Relaxed structures: Pa-3 PtAs2(100) on I-42d MgGeAs2(001)

1 cell of PtAs2(100) on 1 of MgGeAs2(001), with [001] along [100]; the film is strained by −0.9% and −0.9% in the plane and +0.7% along its normal. The learned potential PET-MAD placed the film on the substrate, for up to three pairs of terminations. DFT then relaxed up to 6 Å on each side of the interface, with the rest of the substrate held and the rest of the film rigid, and the same atoms of each slab alone.

The interface (48 As, 8 Ge, 8 Mg and 16 Pt atoms), relaxed in r2SCAN+rVV10:
80
Lattice="5.9442 0 0 0 5.9442 0 0 0 60.48" pbc="T T F"
As 3.683 4.065 7.579
Mg 5.734 3.307 8.922
Ge 3.319 5.505 9.288
As 4.549 1.358 10.362
As 1.437 4.604 10.471
Mg 2.975 2.927 11.8
Ge 0.002 0.025 11.873
As 1.339 1.486 13.228
As 4.605 4.458 13.228
Mg 2.972 0 14.612
Ge 0 2.972 14.612
As 4.458 1.633 15.996
As 1.486 4.311 15.996
Mg 0 0 17.38
Ge 2.972 2.972 17.38
As 1.633 1.486 18.764
As 4.311 4.458 18.764
Ge 2.972 0 20.148
Mg 0 2.972 20.148
As 4.458 1.339 21.531
As 1.486 4.605 21.531
Ge 0 0 22.915
Mg 2.972 2.972 22.915
As 1.445 1.405 24.318
As 4.571 4.466 24.271
Ge 0.008 2.931 25.544
Mg 2.969 5.803 25.913
As 4.464 1.709 26.985
As 1.068 4.407 27.191
Ge 3.848 3.75 28.15
Mg 0.014 0.505 28.722
As 1.745 2.694 28.826
As 1.991 5.697 30.442
As 4.921 4.123 30.468
Pt 4.227 0.426 31.193
Pt 1.227 3.433 31.176
As 0.555 1.12 31.829
As 3.517 2.716 31.833
As 0.511 4.116 33.467
As 3.447 5.703 33.485
Pt 1.184 0.457 34.187
Pt 4.167 3.423 34.169
As 4.853 1.14 34.869
As 1.881 2.743 34.878
As 4.847 4.109 36.471
As 1.883 5.717 36.468
Pt 4.167 0.449 37.18
Pt 1.194 3.422 37.181
As 0.504 1.126 37.89
As 3.488 2.732 37.89
As 0.506 4.1 39.488
As 3.485 5.705 39.488
Pt 1.193 0.451 40.198
Pt 4.166 3.422 40.198
As 4.843 1.138 40.908
As 1.883 2.747 40.911
As 4.847 4.109 42.508
As 1.883 5.717 42.504
Pt 4.167 0.449 43.216
Pt 1.194 3.422 43.217
As 0.504 1.126 43.926
As 3.488 2.732 43.927
As 0.506 4.1 45.524
As 3.485 5.705 45.524
Pt 1.193 0.451 46.234
Pt 4.166 3.422 46.234
As 4.843 1.138 46.944
As 1.883 2.747 46.947
As 4.857 4.125 48.546
As 1.886 5.7 48.543
Pt 4.153 0.449 49.248
Pt 1.182 3.434 49.248
As 0.489 1.145 49.912
As 3.462 2.735 49.916
As 3.499 5.712 51.65
As 0.53 4.115 51.652
Pt 1.199 0.511 52.128
Pt 4.175 3.373 52.13
As 4.958 1.205 52.938
As 1.989 2.678 52.939

The strained slab of Pa-3 PtAs2(100) alone (32 As and 16 Pt atoms), relaxed in r2SCAN+rVV10:
48
Lattice="5.9442 0 0 0 5.9442 0 0 0 35.84" pbc="T T F"
As 5.125 4.147 6.676
As 2.153 5.637 6.676
Pt 4.321 0.384 7.532
Pt 1.349 3.456 7.532
As 0.679 1.108 7.997
As 3.651 2.731 7.997
As 0.506 4.097 9.689
As 3.478 5.686 9.687
Pt 1.218 0.444 10.372
Pt 4.189 3.395 10.373
As 4.881 1.123 11.08
As 1.908 2.716 11.082
As 4.872 4.089 12.684
As 1.908 5.698 12.681
Pt 4.192 0.429 13.393
Pt 1.22 3.402 13.393
As 0.53 1.106 14.102
As 3.514 2.712 14.103
As 0.531 4.08 15.7
As 3.51 5.685 15.7
Pt 1.218 0.431 16.411
Pt 4.191 3.402 16.411
As 4.869 1.118 17.12
As 1.909 2.727 17.123
As 4.872 4.089 18.72
As 1.908 5.698 18.717
Pt 4.192 0.429 19.429
Pt 1.22 3.402 19.43
As 0.53 1.106 20.138
As 3.514 2.712 20.139
As 0.531 4.08 21.736
As 3.51 5.685 21.736
Pt 1.218 0.431 22.447
Pt 4.191 3.402 22.447
As 4.869 1.118 23.157
As 1.909 2.727 23.16
As 4.882 4.105 24.759
As 1.911 5.68 24.756
Pt 4.178 0.429 25.46
Pt 1.207 3.415 25.46
As 0.514 1.125 26.125
As 3.487 2.716 26.128
As 0.556 4.096 27.864
As 3.525 5.693 27.862
Pt 1.224 0.492 28.341
Pt 4.2 3.353 28.343
As 4.984 1.186 29.15
As 2.014 2.658 29.151
